Relaxed surfaces of AlSc3O6 (R-3)

Miller indices refer to the conventional cell with roughly a = 8.7 Å, c = 10.4 Å. A slab's termination, or an adsorbate's site, needn't be the most stable one. Unless it was free, the lattice is the bulk crystal's, which may come from another functional.

A (10-14) slab (10 Al, 60 O and 30 Sc atoms), relaxed in r2SCAN with the first 38 atoms held:
100
Lattice="8.681 0 0 0 10.5741 0 0 0 26.7877" pbc="T T F"
O 3.35 3.949 11.254
O 3.423 9.311 11.458
O 5.98 5.014 11.612
O 0.568 6.416 11.571
O 0.649 0.951 11.69
Sc 7.885 9.928 11.799
O 5.826 10.243 11.771
Sc 5.137 8.238 12.049
O 7.196 7.923 12.077
O 7.041 2.578 12.237
O 3.692 6.641 12.158
O 3.773 1.176 12.277
O 0.918 8.855 12.39
O 0.991 3.643 12.594
Sc 2.198 10.449 12.791
Sc 2.994 2.963 13.011
Al 0 2.072 13.121
Al 0 7.359 13.121
Sc 5.687 1.182 13.23
Sc 6.483 4.27 13.45
O 7.69 0.502 13.647
O 7.763 5.864 13.851
O 1.64 1.567 14.005
O 4.908 2.969 13.965
O 4.989 8.078 14.083
Sc 3.544 6.481 14.193
O 1.485 6.796 14.164
Sc 0.796 4.791 14.442
O 2.855 4.476 14.471
O 8.032 3.194 14.551
O 2.701 9.704 14.63
O 8.113 8.303 14.67
O 5.258 5.408 14.784
O 5.331 0.196 14.988
Sc 6.538 7.002 15.184
Sc 7.335 10.09 15.405
Al 4.341 3.912 15.514
Al 4.341 9.199 15.514
O 0.963 5.086 7.54
O 6.99 9.588 7.524
O 3.676 7.886 7.646
O 1.067 10.354 7.963
Sc 2.147 6.558 8.141
Sc 5.635 8.154 8.399
Al 0.198 3.844 8.48
Al 8.501 9.084 8.514
Sc 2.837 9.595 8.486
Sc 6.561 0.585 8.646
O 7.834 2.338 8.648
O 7.601 7.558 8.897
O 4.9 9.879 9.135
O 1.454 8.223 9.196
O 4.965 4.312 9.332
O 1.578 3.111 9.362
Sc 0.867 1.148 9.625
Sc 3.634 2.874 9.609
O 2.888 0.786 9.672
O 7.965 10.283 9.801
O 5.328 1.712 9.949
O 8.14 4.641 9.899
O 2.717 5.964 9.888
O 5.315 7.091 10.152
Sc 6.545 3.378 10.401
Sc 7.321 6.484 10.582
Al 4.389 5.522 10.721
Al 4.371 0.235 10.755
Sc 1.339 4.642 10.951
Sc 2.153 7.669 11.178
Sc 1.385 8.288 15.671
Sc 2.158 0.855 15.886
O 3.377 7.596 16.003
O 3.406 2.43 16.201
O 0.577 10.111 16.287
O 0.717 4.591 16.415
O 5.987 8.686 16.365
O 5.835 3.338 16.522
Sc 7.886 3.023 16.676
O 7.132 6.27 16.932
O 3.628 10.277 16.906
O 7.2 1.027 16.967
Sc 5.086 1.359 17.037
O 3.824 4.84 17.064
O 0.933 1.947 17.287
O 1.041 7.326 17.357
Sc 2.174 3.679 17.551
Al 8.68 0.341 17.855
Sc 5.845 4.936 17.908
Al 0.086 5.721 18.014
Sc 3.12 6.677 17.977
Sc 6.615 7.855 18.235
O 7.676 4.214 18.319
O 7.769 9.49 18.541
O 1.753 5.226 18.701
O 5.069 6.634 18.66
O 4.473 1.259 18.847
Sc 3.244 10.277 18.901
O 1.321 10.527 19.01
Sc 0.76 8.422 19.124
O 2.813 8.315 19.203
O 8.109 6.918 19.27

A (10-11) slab (8 Al, 48 O and 24 Sc atoms), relaxed in r2SCAN with the first 34 atoms held:
80
Lattice="8.3931 0 0 0 8.681 0 0 0 26.9607" pbc="T T F"
Sc 0.061 1.346 11.538
O 6.742 2.701 11.518
O 0.858 3.35 11.493
Sc 4.258 5.687 11.538
O 2.545 7.041 11.518
O 5.055 7.69 11.493
Al 3.464 0 11.956
Al 7.661 4.341 11.956
O 1.874 0.991 12.419
O 4.383 1.64 12.394
Sc 2.67 2.994 12.374
O 6.07 5.331 12.419
O 0.187 5.98 12.394
Sc 6.867 7.335 12.374
O 7.406 0.568 13.161
O 3.209 4.908 13.161
Sc 6.043 2.143 13.48
Sc 1.847 6.483 13.48
O 7.555 3.692 13.771
O 3.359 8.032 13.771
O 2.26 2.855 14.436
O 6.456 7.196 14.436
Sc 1.985 0.796 14.592
Sc 6.181 5.137 14.592
O 4.963 3.423 14.718
O 0.766 7.763 14.718
Al 7.514 0 14.971
Al 3.318 4.341 14.971
O 5.869 0.918 15.224
O 1.673 5.258 15.224
Sc 0.454 3.544 15.351
Sc 4.651 7.885 15.351
O 0.179 1.485 15.507
O 4.376 5.826 15.507
O 0.078 4.882 7.629
Sc 1.619 6.36 7.641
O 3.167 7.845 7.743
O 6.594 7.215 8.368
O 2.562 2.877 8.451
Sc 2.217 0.805 8.629
Sc 6.578 5.217 8.576
O 0.77 7.755 8.636
O 5.326 3.545 8.681
Sc 0.759 3.608 9.144
Al 3.696 4.213 9.107
Sc 4.76 7.826 9.147
Al 7.581 8.588 9.096
O 2.106 5.297 9.222
O 6.056 0.773 9.285
O 0.32 1.498 9.308
O 4.618 5.813 9.447
O 3.457 0.625 10.126
O 7.773 4.978 10.173
Sc 5.175 2.18 10.334
Sc 0.882 6.518 10.528
O 3.772 3.751 10.826
O 7.98 8.101 10.818
O 3.34 0.72 16.099
O 7.505 4.989 16.07
Sc 4.789 2.221 16.392
Sc 0.704 6.581 16.581
O 3.383 3.72 16.743
O 7.615 8.137 16.799
O 2.383 7.069 17.502
Sc 8.205 1.309 17.627
O 0.447 3.372 17.643
O 4.761 7.738 17.618
O 6.391 2.811 17.671
Al 3.105 0.013 17.766
Al 7.339 4.545 17.79
Sc 3.922 5.606 17.764
O 1.617 0.953 18.304
O 8.215 6.032 18.343
Sc 2.381 3.006 18.351
O 5.831 5.344 18.412
Sc 6.626 7.327 18.381
O 4.062 1.541 18.465
O 6.868 0.619 19.23
Sc 5.657 2.101 19.318
O 3.215 4.431 19.262

A (4-1-32) slab (12 Al, 72 O and 36 Sc atoms), relaxed in r2SCAN:
120
Lattice="6.0375 0 0 0.8144 18.8804 0 0 0 26.3425" pbc="T T F"
O 5.81 10.352 6.932
O 0.617 4.105 7.613
Sc 2.665 4.403 7.821
O 4.281 5.622 7.818
Sc 0.658 8.918 7.819
Sc 5.446 12.082 7.772
O 2.072 14.793 7.779
O 2.682 8.702 8.04
O 6.751 18.149 8.099
O 5.138 14.153 8.18
Al 6.013 5.62 8.473
Al 3.611 14.962 8.518
O 3.573 3.013 8.757
O 1.032 12.257 8.793
O 1.837 5.914 8.936
O 5.68 7.427 8.896
Sc 5.66 2.855 9
Sc 3.527 7.137 9.049
Sc 2.307 18.458 9.074
O 3.66 16.635 9.202
Sc 0.99 14.257 9.26
O 3.406 0.443 9.42
Sc 2.965 10.133 9.512
O 4.595 11.398 9.508
Sc 5.397 17.807 9.478
O 0.857 9.761 9.589
O 1.153 1.718 9.665
O 5.862 4.683 10.009
O 3.097 14.182 10.076
Al 2.993 2.002 10.274
Al 6.501 11.423 10.342
O 3.752 8.658 10.578
O 1.114 18.191 10.682
O 4.823 2.357 10.899
Sc 5.884 8.496 10.895
Sc 1.574 5.357 11.043
O 2.269 11.441 10.967
O 3.567 6.152 11.115
Sc 3.921 12.727 11.149
O 5.966 13.003 11.098
O 1.075 15.529 11.203
O 2.568 3.608 11.338
Sc 3.236 15.857 11.326
Sc 0.327 1.198 11.623
Sc 4.542 4.389 11.582
O 1.352 7.397 11.642
O 4.89 17.11 11.553
O 6.074 10.379 11.845
O 2.44 1.104 11.909
Al 6.68 17.135 12.143
Al 3.175 7.689 12.203
O 0.277 5.045 12.634
O 4.028 14.395 12.55
Sc 6.209 14.276 12.681
O 4.99 7.992 12.776
O 2.469 17.182 12.77
Sc 1.845 11.059 12.923
Sc 4.118 18.464 12.982
O 6.201 18.788 12.998
O 2.813 9.291 13.188
O 3.835 11.854 13.154
O 0.448 2.357 13.345
Sc 2.53 2.681 13.36
Sc 4.803 10.086 13.42
O 4.179 3.964 13.572
O 1.659 13.153 13.566
Sc 0.439 6.869 13.661
O 6.372 16.1 13.709
O 2.62 6.75 13.792
Al 3.473 13.456 14.139
Al 6.005 4.01 14.199
O 3.394 1.161 14.433
O 0.574 10.766 14.497
Sc 5.507 1.067 14.719
O 5.296 13.749 14.701
O 1.758 4.035 14.789
Sc 2.106 16.757 14.761
Sc 3.412 5.288 15.016
O 4.08 17.537 15.005
O 5.573 5.616 15.139
O 0.683 8.143 15.245
Sc 2.727 8.419 15.194
O 3.081 14.993 15.227
Sc 5.075 15.788 15.299
O 4.379 9.704 15.376
Sc 0.764 12.649 15.447
O 1.825 18.788 15.443
O 5.535 2.954 15.66
O 2.896 12.488 15.764
Al 6.184 9.723 16.001
Al 2.841 0.263 16.069
O 3.551 6.964 16.266
O 0.787 16.463 16.334
O 4.681 0.546 16.677
O 2.053 9.747 16.835
Sc 3.683 11.013 16.831
O 5.791 11.384 16.753
O 2.428 1.822 16.923
Sc 1.251 3.339 16.865
O 2.989 4.51 17.141
Sc 5.658 6.889 17.082
Sc 4.342 2.687 17.268
Sc 3.121 14.008 17.294
Sc 0.988 18.291 17.343
O 0.968 13.718 17.447
O 4.811 15.231 17.407
O 5.616 8.888 17.55
O 3.076 18.133 17.586
Al 3.038 6.183 17.825
Al 6.673 15.525 17.87
O 5.935 2.997 18.243
O 1.51 6.993 18.163
O 3.966 12.443 18.303
Sc 5.99 12.227 18.523
O 2.367 15.523 18.524
Sc 3.983 16.742 18.522
O 4.576 6.352 18.563
Sc 1.202 9.063 18.571
O 6.032 17.04 18.729
O 0.838 10.793 19.41
